Relaxed structures from a DFT study of gaseous InCpCl2; name: dichloro(cyclopentadienyl)indium

They can include metastable forms and fragments. An ion may have rearranged or come apart. Learned potentials proposed many of the starting structures.

The neutral form of InCpCl2 (5 C, 2 Cl, 5 H and 1 In atoms, singlet), relaxed in ωB97X-D3(BJ):
13
pbc="F F F"
In 1.595 -0.461 0.524
C -1.508 0.349 0.512
C -1.201 -0.864 -0.129
C -0.099 -0.653 -1
C 0.273 0.773 -0.875
C -0.624 1.346 0.066
H -2.272 0.48 1.279
H -1.703 -1.821 0.027
H 0.242 -1.318 -1.797
H 0.925 1.309 -1.568
H -0.604 2.385 0.4
Cl 1.251 -0.554 2.792
Cl 3.725 -0.971 -0.23

The cation of InCpCl2 (5 C, 2 Cl, 5 H and 1 In atoms, charge +1, doublet), relaxed in ωB97X-D3(BJ):
13
pbc="F F F"
In 1.867 -0.901 0.586
C -1.589 0.28 0.497
C -0.985 -0.855 -0.134
C 0.18 -0.418 -0.88
C 0.129 1.031 -0.808
C -0.917 1.418 0.09
H -2.438 0.238 1.181
H -1.351 -1.884 -0.076
H 0.543 -0.95 -1.768
H 0.776 1.716 -1.364
H -1.134 2.444 0.393
Cl 1.456 0.111 2.566
Cl 3.463 -2.229 -0.282

The anion of InCpCl2 (5 C, 2 Cl, 5 H and 1 In atoms, charge -1, doublet), relaxed in ωB97X-D3(BJ):
13
pbc="F F F"
In -1.651 -1.143 -0.304
C 0.351 0.253 1.247
C 0.324 1.576 0.825
C 0.557 1.612 -0.589
C 0.728 0.312 -1.047
C 0.562 -0.584 0.082
H 0.202 -0.117 2.264
H 0.122 2.445 1.458
H 0.56 2.513 -1.21
H 0.915 -0.006 -2.075
H 0.948 -1.608 0.119
Cl -2.13 -2.699 1.528
Cl -1.487 -2.555 -2.299

The neutral form of InCpCl (5 C, 1 Cl, 5 H and 1 In atoms, doublet), relaxed in ωB97X-D3(BJ):
12
pbc="F F F"
In -0.061 -0.804 -1.868
C -0.388 1.166 -0.495
C 0.829 0.961 0.186
C 0.675 -0.142 1.045
C -0.631 -0.645 0.918
C -1.321 0.141 -0.027
H -0.648 2.007 -1.123
H 1.729 1.544 0.053
H 1.454 -0.571 1.659
H -1.04 -1.498 1.442
H -2.377 0.107 -0.256
Cl 1.779 -2.265 -1.536

The cation of InCpCl (5 C, 1 Cl, 5 H and 1 In atoms, charge +1, singlet), relaxed in ωB97X-D3(BJ):
12
pbc="F F F"
In -0.506 -0.634 -2.48
C -0.334 1.312 -0.079
C 0.91 0.806 -0.127
C 0.872 -0.611 0.387
C -0.596 -0.875 0.611
C -1.275 0.261 0.38
H -0.621 2.327 -0.322
H 1.825 1.316 -0.397
H 1.443 -0.717 1.312
H -0.981 -1.817 0.976
H -2.338 0.409 0.519
Cl 1.601 -1.776 -0.779

The anion of InCpCl (5 C, 1 Cl, 5 H and 1 In atoms, charge -1, singlet), relaxed in ωB97X-D3(BJ):
12
pbc="F F F"
In 0.34 -1.371 -1.647
C -0.476 1.296 -0.409
C 0.771 0.769 0.007
C 0.511 -0.34 0.856
C -0.895 -0.489 0.952
C -1.497 0.522 0.176
H -0.617 2.142 -1.071
H 1.752 1.151 -0.247
H 1.26 -0.946 1.349
H -1.413 -1.251 1.523
H -2.561 0.654 0.022
Cl 2.825 -2.138 -1.514
